Relaxed structures from a DFT study of the reaction Si-CH3 + NH3 → Si-NH2 + CH4 of one molecule with one Si-CH3 bond in organosilicate glass (SiCOH) with one methyl group to three Si (modelled as Si30C10O55H30)

They can include metastable forms, forms that only their symmetry keeps from distorting, and reference structures, such as a clean host or a free molecule. Many lattices were held, and may come from another functional. Learned potentials proposed many of the starting structures, and made any amorphous part.

A cell of the film with the gas or its products, at a minimum along the reaction's path (10 C, 33 H, 1 N, 55 O and 30 Si atoms), relaxed in r2SCAN+rVV10:
129
Lattice="11.9512 -0.0943 0.067 -0.0942 12.1278 0.0674 0.0664 0.0679 11.9111" pbc="T T T"
O 2.708 5.798 0.128
Si 2.855 2.298 0.195
Si 9.642 11.693 0.291
H 5.101 7.666 0.448
O 3.085 10.575 0.402
O 8.875 3.538 0.616
Si 8.464 5.119 0.644
C 7.946 11.064 0.585
N 5.692 8.448 0.729
H 5.114 9.286 0.654
O 3.576 0.995 0.835
O 9.837 5.998 0.832
H 7.95 10.048 0.99
O 1.935 2.952 1.334
O 0.441 6.785 1.26
H 7.402 11.704 1.286
O 11.648 4.22 1.464
Si 2.848 11.738 1.509
O 10.604 11.471 1.599
Si 11.145 5.727 1.737
O 1.248 11.962 1.66
H 6.392 4.828 1.882
C 7.295 5.433 2.019
H 6.995 6.487 2.046
O 11.627 1.738 2.118
Si 0.556 3.171 2.115
Si 11.872 0.155 2.28
H 4.441 2.403 3.021
H 7.741 5.167 2.983
H 4.643 10.968 3.015
H 9.844 8.544 3.052
C 3.57 11.166 3.094
H 5.452 0.974 3.277
O 10.741 5.891 3.294
H 3.08 10.216 3.345
H 8.763 10.921 3.346
H 11.575 8.426 3.404
H 6.142 2.588 3.467
C 5.243 1.982 3.637
O 0.929 3.562 3.629
H 10.758 9.974 3.553
C 10.64 8.906 3.712
H 5.502 6.008 3.789
H 8.19 0.32 3.877
H 3.39 11.858 3.921
O 11.778 11.972 3.93
H 7.145 10.957 4.053
C 8.157 11.37 4.135
O 2.792 5.009 4.771
C 5.306 6.302 4.823
H 4.856 7.299 4.795
Si 10.654 5.617 4.887
Si 1.352 4.313 4.99
O 10.875 1.968 5.152
O 9.714 4.329 5.203
Si 11.501 0.477 5.302
H 6.266 6.373 5.344
Si 4.848 2.082 5.429
O 0.206 5.398 5.358
Si 10.281 8.534 5.473
Si 4.178 5.116 5.636
O 10.025 6.918 5.619
O 3.395 1.441 5.833
O 4.852 3.652 5.837
Si 8.827 11.028 5.82
O 8.391 2.152 5.934
Si 9.824 2.9 5.962
O 8.998 9.408 6.034
O 0.9 0.653 6.118
O 10.318 11.654 6.061
O 1.482 3.242 6.197
O 5.943 1.272 6.309
O 11.577 8.922 6.377
H 4.485 9.026 6.361
Si 1.996 1.753 6.579
Si 7.452 1.208 6.875
O 7.856 11.782 6.902
O 3.791 5.616 7.122
H 4.384 10.64 7.079
C 4.528 9.577 7.306
O 10.334 3.088 7.482
H 5.532 9.454 7.723
Si 0.146 9.117 7.824
O 1.761 9.177 7.792
O 1.362 5.94 8.114
H 5.95 6.593 8.069
O 2.154 1.669 8.188
H 7.712 6.496 8.266
O 7.53 1.795 8.364
Si 2.948 5.962 8.426
Si 3.233 8.999 8.464
O 11.506 10.329 8.631
O 11.574 7.746 8.742
C 6.765 6.655 8.794
Si 10.765 3.62 8.942
O 10.846 5.237 8.932
O 3.392 7.438 8.92
H 5.223 0.403 9.075
Si 0.115 6.362 9.069
H 4.246 1.861 9.226
H 6.783 7.67 9.204
O 0.29 3.184 9.273
Si 1.174 1.852 9.471
O 6.436 3.923 9.527
O 0.157 0.612 9.578
Si 6.634 2.305 9.63
O 3.256 4.902 9.609
C 5.089 1.321 9.658
O 3.299 9.843 9.853
O 9.698 3.146 10.035
Si 11.696 11.099 10.033
Si 6.596 5.425 10.143
O 0.619 6.365 10.607
H 4.837 1.021 10.677
O 2.052 1.944 10.814
O 0.958 10.558 10.818
O 10.353 10.997 10.917
O 7.52 2.017 10.968
Si 3.821 5.014 11.127
O 7.891 5.563 11.112
O 5.278 5.71 11.097
Si 2.357 9.845 11.165
Si 9.017 2.503 11.351
H 7.456 11.127 11.552
O 3.996 3.507 11.707
O 2.057 8.351 11.685
O 9.852 1.229 11.845
Si 1.492 6.861 11.873
H 6.467 8.598 11.911

A cell of the film with the gas or its products, at a minimum along the reaction's path (10 C, 33 H, 1 N, 55 O and 30 Si atoms), relaxed in r2SCAN+rVV10:
129
Lattice="11.9512 -0.0943 0.067 -0.0942 12.1278 0.0674 0.0664 0.0679 11.9111" pbc="T T T"
Si 2.805 2.547 0.122
Si 9.535 11.935 0.211
O 3.021 10.81 0.321
O 8.867 3.87 0.42
Si 8.454 5.446 0.47
C 7.858 11.261 0.516
O 3.517 1.236 0.752
O 9.832 6.272 0.769
H 7.911 10.207 0.806
O 0.438 7.006 1.199
O 1.9 3.215 1.266
H 7.334 11.812 1.302
O 11.594 4.451 1.431
H 6.361 6.008 1.431
Si 2.793 11.973 1.421
O 1.282 0.048 1.502
O 10.517 11.727 1.509
N 7.327 5.825 1.669
Si 11.127 5.971 1.682
H 7.405 2.064 1.871
O 11.591 1.96 2.017
Si 0.516 3.393 2.047
Si 11.813 0.374 2.183
H 9.043 2.085 2.584
H 7.584 6.174 2.582
C 7.993 2.333 2.751
H 7.906 3.408 2.908
H 4.619 11.33 2.95
C 3.53 11.423 3.009
H 5.08 1.501 3.091
H 9.66 8.69 3.069
H 3.809 2.722 3.21
O 10.723 6.149 3.24
H 3.124 10.428 3.229
H 5.511 3.184 3.337
H 11.403 8.786 3.339
H 8.533 11.725 3.384
H 10.409 10.225 3.516
H 7.616 1.807 3.623
C 4.784 2.413 3.608
O 0.896 3.738 3.57
C 10.433 9.152 3.692
O 11.818 0.048 3.763
H 5.676 5.594 3.804
H 7.634 10.257 3.765
H 3.274 12.075 3.847
C 7.885 11.257 4.13
H 6.959 11.838 4.179
H 5.073 7.142 4.419
C 5.419 6.146 4.713
O 2.76 5.149 4.758
Si 10.627 5.815 4.825
Si 1.308 4.462 4.946
O 10.806 2.154 5.05
O 9.666 4.528 5.087
Si 11.397 0.649 5.201
O 0.168 5.556 5.305
H 6.329 6.255 5.313
Si 4.68 2.253 5.436
Si 10.204 8.73 5.468
Si 4.13 5.236 5.647
O 10.008 7.103 5.588
Si 8.693 11.146 5.796
O 3.3 1.486 5.873
O 8.351 2.356 5.894
Si 9.777 3.106 5.864
O 10.175 11.823 5.885
O 0.759 0.797 6.076
O 5.91 1.426 6.094
O 1.425 3.365 6.129
O 4.643 3.751 6.074
O 8.934 9.553 6.13
O 11.531 9.143 6.311
H 4.507 9.154 6.348
Si 1.881 1.865 6.549
Si 7.375 1.408 6.783
H 4.297 10.829 6.885
O 7.788 11.984 6.871
O 3.769 5.998 7.023
C 4.486 9.805 7.228
O 10.335 3.333 7.36
O 1.711 9.447 7.697
H 5.476 9.779 7.693
Si 0.101 9.362 7.758
O 1.332 6.162 8.05
H 5.842 6.958 7.992
O 2.027 1.812 8.156
H 7.608 6.88 8.16
O 7.38 2.019 8.26
Si 2.919 6.244 8.353
Si 3.173 9.273 8.389
O 11.442 10.569 8.566
C 6.666 7.006 8.707
O 11.56 7.982 8.684
H 4.952 0.896 8.818
Si 10.717 3.853 8.836
O 10.803 5.472 8.85
O 3.312 7.72 8.883
Si 0.081 6.588 9.001
O 0.231 3.422 9.21
H 6.679 8.004 9.157
H 4.1 2.372 9.256
Si 1.074 2.068 9.439
O 6.415 4.243 9.358
C 4.93 1.723 9.535
Si 6.528 2.62 9.513
O 3.281 5.169 9.508
O 11.981 0.761 9.643
O 3.215 10.136 9.765
O 9.616 3.333 9.871
Si 6.56 5.729 10.017
Si 11.601 11.326 9.982
H 4.732 1.291 10.519
O 0.572 6.575 10.544
O 1.968 2.187 10.767
O 0.868 10.789 10.763
O 10.246 11.218 10.847
O 7.404 2.337 10.861
O 7.896 5.869 10.932
Si 3.81 5.264 11.043
O 5.281 5.939 11.046
Si 2.284 10.094 11.086
Si 8.927 2.77 11.22
H 7.329 11.399 11.511
O 3.946 3.75 11.614
O 1.997 8.59 11.581
O 9.703 1.472 11.754
Si 1.462 7.094 11.791
O 2.753 6.113 11.942

A cell of the film after the reaction, with the volatile product taken out (9 C, 29 H, 1 N, 55 O and 30 Si atoms), relaxed in r2SCAN+rVV10:
124
Lattice="11.9512 -0.0943 0.067 -0.0942 12.1278 0.0674 0.0664 0.0679 11.9111" pbc="T T T"
Si 2.776 2.526 0.114
Si 9.527 11.93 0.24
O 2.977 10.795 0.336
Si 8.38 5.417 0.511
C 7.846 11.257 0.529
O 8.754 3.825 0.558
O 3.492 1.223 0.758
O 9.776 6.232 0.756
H 7.883 10.212 0.854
O 0.388 6.973 1.198
O 1.86 3.187 1.253
H 7.304 11.838 1.28
O 11.556 4.419 1.383
H 6.295 6.091 1.406
Si 2.773 11.963 1.437
O 10.522 11.686 1.52
O 1.269 0.047 1.557
N 7.247 5.877 1.672
Si 11.075 5.93 1.662
O 11.552 1.946 2.039
Si 0.477 3.38 2.033
Si 11.787 0.365 2.213
H 7.492 6.22 2.589
H 4.609 11.251 2.918
H 4.354 2.795 3.042
H 9.787 8.742 2.97
C 3.532 11.416 3.014
H 5.326 1.327 3.2
O 10.655 6.084 3.219
H 11.512 8.635 3.345
H 3.07 10.46 3.286
H 8.613 11.056 3.279
H 6.059 2.902 3.5
H 10.68 10.179 3.48
C 5.143 2.312 3.631
O 0.843 3.767 3.55
C 10.571 9.11 3.641
O 11.763 0.057 3.796
H 8.208 0.535 3.771
H 5.599 5.737 3.757
H 3.348 12.114 3.835
H 7.017 11.282 4.013
C 8.069 11.59 4.062
H 4.95 7.257 4.399
O 2.718 5.188 4.709
C 5.334 6.271 4.676
Si 10.574 5.813 4.816
Si 1.269 4.502 4.917
O 10.779 2.17 5.106
O 9.629 4.532 5.146
Si 11.4 0.675 5.242
O 0.128 5.594 5.285
H 6.247 6.403 5.268
Si 4.735 2.282 5.423
Si 10.189 8.736 5.398
O 9.941 7.118 5.537
Si 4.09 5.29 5.595
Si 8.731 11.225 5.746
O 3.293 1.586 5.768
O 8.29 2.358 5.879
Si 9.725 3.104 5.911
O 8.891 9.601 5.94
O 4.667 3.816 5.959
O 10.221 11.843 5.995
O 0.795 0.84 6.062
O 1.396 3.423 6.115
O 5.849 1.456 6.261
O 11.465 9.131 6.322
H 4.451 9.165 6.351
Si 1.9 1.932 6.512
Si 7.363 1.4 6.819
O 7.764 11.974 6.833
H 4.255 10.83 6.926
O 3.712 5.979 7.006
C 4.434 9.797 7.245
O 10.224 3.293 7.434
O 1.658 9.411 7.702
H 5.424 9.752 7.709
Si 0.046 9.335 7.764
O 1.286 6.151 8.045
H 5.833 6.877 7.98
O 2.066 1.872 8.12
H 7.598 6.743 8.126
O 7.452 1.973 8.313
Si 2.874 6.224 8.343
Si 3.12 9.249 8.399
O 11.398 10.537 8.582
C 6.668 6.91 8.683
O 11.5 7.955 8.685
H 5.066 0.707 8.934
Si 10.675 3.831 8.887
O 10.764 5.448 8.857
O 3.276 7.695 8.883
Si 0.037 6.568 9.003
H 6.719 7.914 9.116
H 4.139 2.181 9.196
O 0.208 3.401 9.196
Si 1.087 2.066 9.4
O 6.37 4.163 9.372
O 0.066 0.831 9.504
Si 6.544 2.547 9.544
O 3.232 5.143 9.494
C 4.979 1.594 9.57
O 3.157 10.11 9.776
O 9.629 3.361 10.002
Si 6.528 5.656 10.012
Si 11.582 11.327 9.975
O 0.535 6.558 10.542
H 4.751 1.246 10.58
O 1.962 2.162 10.744
O 0.822 10.779 10.788
O 10.223 11.271 10.837
O 7.403 2.3 10.906
O 7.85 5.778 10.948
Si 3.768 5.242 11.027
O 5.24 5.913 11.017
Si 2.236 10.077 11.104
Si 8.9 2.763 11.317
H 7.342 11.368 11.507
O 3.913 3.732 11.607
O 1.95 8.572 11.601
Si 1.421 7.071 11.794
O 9.692 1.476 11.851
O 2.718 6.094 11.933

A cell of the film after the reaction, with the volatile product taken out (9 C, 29 H, 1 N, 55 O and 30 Si atoms), relaxed in r2SCAN+rVV10:
124
Lattice="11.9512 -0.0943 0.067 -0.0942 12.1278 0.0674 0.0664 0.0679 11.9111" pbc="T T T"
Si 2.779 2.517 0.111
Si 9.536 11.921 0.235
O 2.988 10.78 0.341
O 8.756 3.807 0.546
Si 8.391 5.4 0.515
C 7.854 11.25 0.528
O 3.495 1.211 0.748
O 9.79 6.214 0.747
H 7.891 10.206 0.853
O 0.394 6.966 1.196
O 1.87 3.178 1.255
H 7.314 11.831 1.281
O 11.563 4.41 1.403
Si 2.782 11.952 1.436
H 6.323 6.062 1.464
O 10.528 11.682 1.518
O 1.277 0.033 1.554
N 7.285 5.861 1.703
Si 11.083 5.924 1.665
O 11.566 1.935 2.042
Si 0.49 3.37 2.042
Si 11.797 0.354 2.212
H 7.567 6.26 2.587
H 4.633 11.297 2.924
H 4.24 2.77 3.049
H 9.77 8.736 2.978
C 3.55 11.419 3.014
H 5.303 1.364 3.169
O 10.655 6.094 3.218
H 11.5 8.644 3.336
H 3.126 10.442 3.275
H 8.649 11.109 3.275
H 5.955 2.981 3.437
H 10.659 10.18 3.478
C 5.081 2.338 3.605
O 0.867 3.752 3.557
C 10.558 9.111 3.641
O 11.772 0.043 3.795
H 8.094 0.517 3.804
H 5.671 5.718 3.801
H 3.336 12.102 3.84
H 7.036 11.164 4
C 8.054 11.567 4.067
H 4.95 7.238 4.365
O 2.73 5.188 4.711
C 5.351 6.273 4.689
Si 10.582 5.815 4.814
Si 1.281 4.5 4.92
O 10.789 2.171 5.086
O 9.639 4.533 5.142
Si 11.404 0.674 5.234
O 0.138 5.593 5.275
H 6.234 6.452 5.312
Si 4.73 2.287 5.41
Si 10.198 8.738 5.402
O 9.955 7.118 5.543
Si 4.101 5.289 5.599
Si 8.732 11.222 5.749
O 3.295 1.586 5.776
O 8.304 2.351 5.861
Si 9.737 3.1 5.897
O 4.676 3.814 5.966
O 8.903 9.601 5.955
O 10.219 11.85 5.99
O 0.795 0.843 6.06
O 1.405 3.427 6.124
O 5.861 1.451 6.213
O 11.481 9.137 6.315
H 4.458 9.147 6.351
Si 1.9 1.932 6.516
Si 7.364 1.403 6.798
O 7.766 11.976 6.834
H 4.266 10.815 6.918
O 3.72 5.98 7.007
C 4.444 9.783 7.242
O 10.236 3.284 7.422
O 1.669 9.405 7.705
H 5.435 9.739 7.704
Si 0.056 9.332 7.76
O 1.293 6.148 8.044
H 5.832 6.878 7.993
O 2.063 1.864 8.124
H 7.596 6.729 8.134
O 7.438 1.995 8.285
Si 2.88 6.219 8.345
Si 3.131 9.242 8.4
O 11.41 10.535 8.579
C 6.669 6.902 8.693
O 11.503 7.951 8.673
O 10.767 5.443 8.845
H 5.091 0.672 8.947
Si 10.678 3.826 8.876
O 3.281 7.689 8.888
Si 0.039 6.564 8.995
H 6.73 7.906 9.127
H 4.143 2.141 9.163
O 0.21 3.399 9.195
Si 1.083 2.061 9.403
O 6.358 4.157 9.39
O 0.057 0.83 9.507
Si 6.541 2.54 9.536
O 3.239 5.136 9.493
C 4.984 1.573 9.562
O 3.172 10.105 9.776
O 9.627 3.356 9.986
Si 6.525 5.651 10.025
Si 11.59 11.32 9.974
O 0.532 6.557 10.537
H 4.746 1.244 10.575
O 1.957 2.156 10.746
O 0.839 10.783 10.782
O 10.234 11.25 10.84
O 7.412 2.276 10.887
Si 3.77 5.234 11.027
O 7.848 5.769 10.958
O 5.238 5.913 11.029
Si 2.248 10.071 11.102
Si 8.905 2.749 11.301
H 7.347 11.362 11.508
O 3.916 3.722 11.601
O 1.951 8.566 11.592
O 9.707 1.465 11.832
Si 1.42 7.066 11.789
O 2.713 6.083 11.927

A cell of the film after the gas was taken out (10 C, 30 H, 55 O and 30 Si atoms), relaxed in r2SCAN+rVV10:
125
Lattice="11.9512 -0.0943 0.067 -0.0942 12.1278 0.0674 0.0664 0.0679 11.9111" pbc="T T T"
O 2.71 5.8 0.113
Si 2.865 2.308 0.195
Si 9.631 11.663 0.296
O 3.085 10.576 0.404
O 8.864 3.537 0.612
Si 8.481 5.124 0.618
C 7.958 10.968 0.585
O 3.583 0.999 0.826
O 9.858 5.993 0.816
H 8.011 9.913 0.872
O 1.948 2.956 1.34
O 0.457 6.778 1.271
H 7.423 11.516 1.365
O 11.653 4.212 1.47
Si 2.861 11.741 1.504
O 10.614 11.457 1.592
Si 11.157 5.722 1.736
O 1.261 11.959 1.674
H 6.376 4.935 1.833
C 7.319 5.468 1.995
O 11.632 1.729 2.102
Si 0.563 3.161 2.114
H 7.095 6.538 2.065
Si 11.877 0.148 2.275
H 7.743 5.142 2.951
H 9.849 8.538 3.05
H 4.679 11.037 3.013
H 4.388 2.531 3.075
C 3.599 11.192 3.091
H 5.39 1.083 3.232
O 10.738 5.887 3.289
H 3.144 10.228 3.345
H 8.727 10.88 3.35
H 11.578 8.425 3.404
H 6.1 2.677 3.495
O 0.931 3.539 3.633
H 10.756 9.971 3.553
C 5.199 2.071 3.651
C 10.642 8.902 3.711
H 8.242 0.322 3.862
H 5.624 5.84 3.852
H 3.394 11.881 3.915
O 11.768 11.972 3.927
H 7.121 11.015 4.081
C 8.156 11.373 4.138
H 4.889 7.212 4.681
O 2.803 4.981 4.774
C 5.345 6.228 4.833
Si 10.659 5.61 4.883
Si 1.355 4.296 4.99
O 10.874 1.963 5.159
O 9.718 4.324 5.202
Si 11.498 0.47 5.302
O 0.214 5.39 5.348
H 6.26 6.357 5.419
Si 4.831 2.083 5.452
Si 10.28 8.528 5.472
O 10.03 6.911 5.616
Si 4.172 5.099 5.665
O 3.388 1.415 5.843
Si 8.827 11.021 5.821
O 8.389 2.149 5.931
O 4.818 3.633 5.938
Si 9.822 2.897 5.966
O 8.991 9.399 6.026
O 0.894 0.641 6.119
O 10.317 11.643 6.061
O 1.48 3.229 6.201
O 5.947 1.25 6.282
H 4.53 8.924 6.405
O 11.57 8.92 6.38
Si 1.989 1.738 6.585
Si 7.449 1.201 6.868
O 7.859 11.776 6.904
H 4.367 10.578 7.015
O 3.77 5.675 7.115
C 4.532 9.536 7.312
O 10.325 3.09 7.487
Si 0.144 9.113 7.826
O 1.758 9.167 7.78
H 5.526 9.467 7.763
O 1.347 5.923 8.132
H 5.938 6.672 8.093
O 2.145 1.659 8.194
H 7.701 6.513 8.236
O 7.516 1.792 8.355
Si 2.934 5.968 8.439
Si 3.222 8.995 8.471
O 11.515 10.33 8.634
O 11.57 7.741 8.742
C 6.775 6.695 8.794
H 5.13 0.511 8.975
Si 10.757 3.613 8.951
O 10.828 5.232 8.952
O 3.361 7.441 8.957
Si 0.101 6.357 9.083
H 6.84 7.701 9.223
H 4.213 1.987 9.257
O 0.289 3.188 9.271
Si 1.171 1.856 9.478
O 6.456 3.953 9.487
O 0.15 0.619 9.591
C 5.05 1.391 9.622
Si 6.619 2.334 9.608
O 3.276 4.897 9.602
O 3.282 9.859 9.847
O 9.702 3.111 10.044
Si 11.697 11.102 10.036
Si 6.607 5.448 10.127
H 4.82 1.031 10.628
O 0.604 6.367 10.62
O 2.052 1.96 10.818
O 0.952 10.567 10.832
O 10.346 10.999 10.908
O 7.486 2.038 10.957
Si 3.838 5.024 11.123
O 7.914 5.565 11.086
O 5.296 5.715 11.091
Si 2.353 9.851 11.17
Si 8.989 2.491 11.354
H 7.438 11.107 11.574
O 4.006 3.518 11.71
O 2.046 8.356 11.68
O 9.783 1.203 11.877
Si 1.496 6.863 11.873

A cell of the film with the gas or its products, at a minimum along the reaction's path (10 C, 33 H, 1 N, 55 O and 30 Si atoms), relaxed in r2SCAN+rVV10:
129
Lattice="12.0529 -0.1665 0.149 -0.1665 11.8521 0.194 0.1479 0.1981 12.4905" pbc="T T T"
O 10.32 0.129 0.208
H 2.869 4.014 0.534
O 3.755 9.181 0.512
C 8.292 9.515 0.518
O 4.163 1.208 0.639
H 9.368 9.687 0.565
Si 2.584 1.6 0.726
Si 8.673 5.422 0.723
H 7.801 10.365 0.996
O 6.601 2.108 1.126
O 5.638 7.411 1.088
H 8.057 8.625 1.105
C 2.327 3.351 1.218
H 1.264 3.617 1.182
H 10.184 7.296 1.202
O 9.257 2.197 1.401
Si 10.05 0.813 1.645
H 2.756 6.392 1.558
Si 5.391 1.185 1.663
O 7.85 4.371 1.66
Si 4.361 8.231 1.688
O 1.838 0.575 1.773
C 9.639 6.553 1.79
Si 7.844 2.791 1.915
O 5.77 11.524 2.087
H 2.696 3.536 2.232
H 10.37 5.953 2.342
C 3.113 7.06 2.349
O 11.421 1.125 2.449
H 9.018 7.077 2.522
O 8.942 11.661 2.667
H 2.257 7.587 2.778
Si 0.667 0.502 2.891
O 4.916 9.157 2.92
O 4.858 1.744 3.102
H 3.553 6.437 3.135
H 11.636 7.77 3.126
Si 5.652 10.515 3.358
O 0.049 10.833 3.405
O 7.699 2.464 3.479
O 7.145 10.199 3.91
Si 8.535 11.017 4.091
C 11.659 7.95 4.202
O 1.165 1.207 4.253
H 0.614 7.905 4.43
O 4.803 11.287 4.522
Si 4.874 1.051 4.575
Si 11.298 9.695 4.598
O 9.689 10.01 4.554
H 10.942 7.273 4.678
H 3.57 8.524 4.769
O 8.506 0.398 4.943
Si 7.71 1.816 4.948
O 3.565 1.494 5.367
O 6.174 1.56 5.399
H 6.277 7.824 5.429
N 2.793 8.449 5.425
Si 1.962 1.528 5.63
H 1.64 3.971 5.573
O 8.438 2.879 5.898
H 6.986 6.286 5.949
H 2.92 7.566 5.918
H 5.229 6.491 5.951
C 6.178 7.001 6.143
H 2.947 9.175 6.125
O 11.754 10.049 6.113
C 1.423 3.158 6.273
H 0.343 3.146 6.456
O 1.692 0.386 6.744
H 11.926 6.697 6.982
H 1.92 3.373 7.224
Si 8.861 3.28 7.393
O 9.658 4.685 7.366
H 0.683 5.488 7.607
Si 11.27 10.159 7.64
C 12.044 6.152 7.924
Si 6.287 7.605 7.875
O 3.151 10.354 7.919
O 10.446 11.528 7.865
O 9.816 2.114 8.004
O 10.327 8.907 8.004
O 7.712 8.368 8.085
O 5.106 8.674 8.195
Si 1.862 11.295 8.189
O 8.047 0.129 8.252
O 7.522 3.392 8.29
H 3.606 4.707 8.332
O 0.555 10.348 8.42
Si 9.586 0.585 8.492
Si 10.434 5.527 8.544
H 0.443 7.003 8.499
O 6.167 6.347 8.907
Si 9.118 8.277 8.872
Si 4.416 9.958 8.868
O 5.395 11.245 8.896
H 3.065 6.22 9.08
O 9.48 6.721 9.101
O 2.361 0.328 9.317
C 3.55 5.258 9.277
Si 6.702 11.893 9.577
Si 7.118 3.056 9.827
O 10.633 4.502 9.781
O 6.575 1.536 9.933
Si 5.245 5.496 9.944
H 2.914 4.684 9.961
O 9.799 0.501 10.096
O 5.946 4.062 10.254
O 9.009 9.096 10.263
O 3.903 9.592 10.352
O 0.169 0.37 10.656
O 8.443 3.246 10.746
H 1.232 8.073 10.655
Si 1.764 0.299 10.825
O 7.17 10.969 10.806
Si 9.951 3.775 11.044
Si 10.857 0.909 11.242
O 6.626 8.463 11.197
Si 7.825 9.57 11.291
O 10.927 2.52 11.37
O 5.194 6.287 11.375
H 2.444 7.061 11.468
C 1.868 7.989 11.543
O 2.2 1.582 11.696
Si 2.968 9.46 11.672
O 2.054 10.803 11.777
Si 6.33 7.168 12.12
O 9.876 4.819 12.269
O 7.72 6.36 12.279
H 1.21 7.915 12.415

A cell of the film with the gas or its products, at a minimum along the reaction's path (10 C, 33 H, 1 N, 55 O and 30 Si atoms), relaxed in r2SCAN+rVV10:
129
Lattice="12.0529 -0.1665 0.149 -0.1665 11.8521 0.194 0.1479 0.1981 12.4905" pbc="T T T"
O 10.651 0.197 0.266
C 8.607 9.578 0.405
H 9.686 9.742 0.377
H 3.068 4.113 0.497
O 3.982 9.248 0.514
O 4.4 1.341 0.712
Si 2.812 1.696 0.726
Si 8.96 5.501 0.782
H 8.157 10.438 0.905
H 10.553 7.339 1.042
H 8.408 8.7 1.024
H 1.444 3.703 1.09
O 6.817 2.289 1.21
C 2.508 3.454 1.17
O 5.819 7.446 1.161
O 9.477 2.242 1.395
Si 10.31 0.891 1.681
Si 5.628 1.328 1.736
H 2.94 6.486 1.714
C 10.019 6.67 1.723
Si 4.565 8.329 1.722
O 2.046 0.686 1.772
O 8.201 4.474 1.799
Si 8.115 2.883 1.982
O 6.037 11.672 2.132
H 2.836 3.66 2.195
H 10.754 6.066 2.268
C 3.268 7.241 2.435
H 9.457 7.266 2.446
O 11.646 1.253 2.526
H 2.397 7.839 2.724
O 9.206 11.712 2.674
Si 0.909 0.626 2.927
O 5.135 9.29 2.907
O 5.097 1.853 3.188
H 3.645 6.722 3.322
Si 5.904 10.614 3.366
O 0.283 10.96 3.444
O 8.002 2.494 3.535
H 11.511 7.692 3.48
O 7.397 10.231 3.877
Si 8.788 11.036 4.076
O 1.466 1.315 4.274
N 11.906 8.161 4.285
H 8.405 5.687 4.368
H 0.773 7.968 4.357
O 9.939 10.001 4.5
Si 5.146 1.126 4.647
H 8.662 7.444 4.606
Si 11.549 9.778 4.604
O 5.088 11.372 4.559
H 10.011 6.304 4.85
O 8.761 0.386 4.963
Si 8.003 1.826 4.995
C 8.935 6.444 4.952
H 6.138 7.731 5.421
O 3.842 1.532 5.468
O 6.463 1.62 5.457
Si 2.231 1.591 5.682
H 2.006 4.042 5.679
O 8.78 2.847 5.949
H 6.36 6.057 5.957
H 8.671 6.348 6.004
O -0.06 10.292 5.967
H 4.809 6.876 6.221
C 5.897 7.013 6.211
C 1.71 3.221 6.339
H 0.62 3.25 6.453
O 1.894 0.43 6.758
H 0.038 6.899 6.791
H 2.153 3.389 7.326
Si 9.141 3.281 7.45
O 9.973 4.658 7.427
H 0.954 5.605 7.594
Si 11.477 10.184 7.642
C 0.227 6.406 7.751
Si 6.418 7.629 7.863
O 7.934 8.237 7.867
O 10.524 8.921 7.936
O 3.357 10.376 7.907
O 10.642 11.538 7.912
O 10.053 2.123 8.134
Si 2.073 11.316 8.186
O 8.256 0.159 8.298
O 7.762 3.436 8.282
O 5.418 8.826 8.287
H 3.774 4.785 8.416
H 0.666 7.147 8.426
O 0.762 10.37 8.422
Si 9.798 0.583 8.572
Si 10.708 5.572 8.569
Si 9.286 8.268 8.751
Si 4.623 10.075 8.883
O 5.543 11.41 8.897
O 6.33 6.428 8.963
O 9.706 6.745 9.084
H 3.213 6.245 9.246
O 2.592 0.342 9.317
Si 7.049 0.116 9.402
C 3.735 5.293 9.386
Si 7.36 3.131 9.827
O 10.938 4.602 9.846
O 6.832 1.611 9.977
Si 5.447 5.546 10.004
H 3.143 4.671 10.065
O 9.076 9.141 10.097
O 10.007 0.473 10.179
O 6.176 4.118 10.251
O 4.114 9.703 10.367
O 0.413 0.461 10.637
O 8.689 3.356 10.729
H 1.494 8.087 10.653
Si 2.003 0.353 10.826
O 7.284 10.989 10.805
Si 10.199 3.848 11.061
Si 7.999 9.601 11.237
Si 11.097 0.955 11.271
O 6.816 8.481 11.27
O 11.139 2.566 11.372
O 5.431 6.288 11.462
H 2.699 7.118 11.527
C 2.11 8.04 11.558
O 2.479 1.63 11.685
Si 3.185 9.53 11.683
O 2.245 10.855 11.803
Si 6.544 7.196 12.207
O 10.112 4.866 12.306
O 7.948 6.417 12.395
H 1.431 7.984 12.416
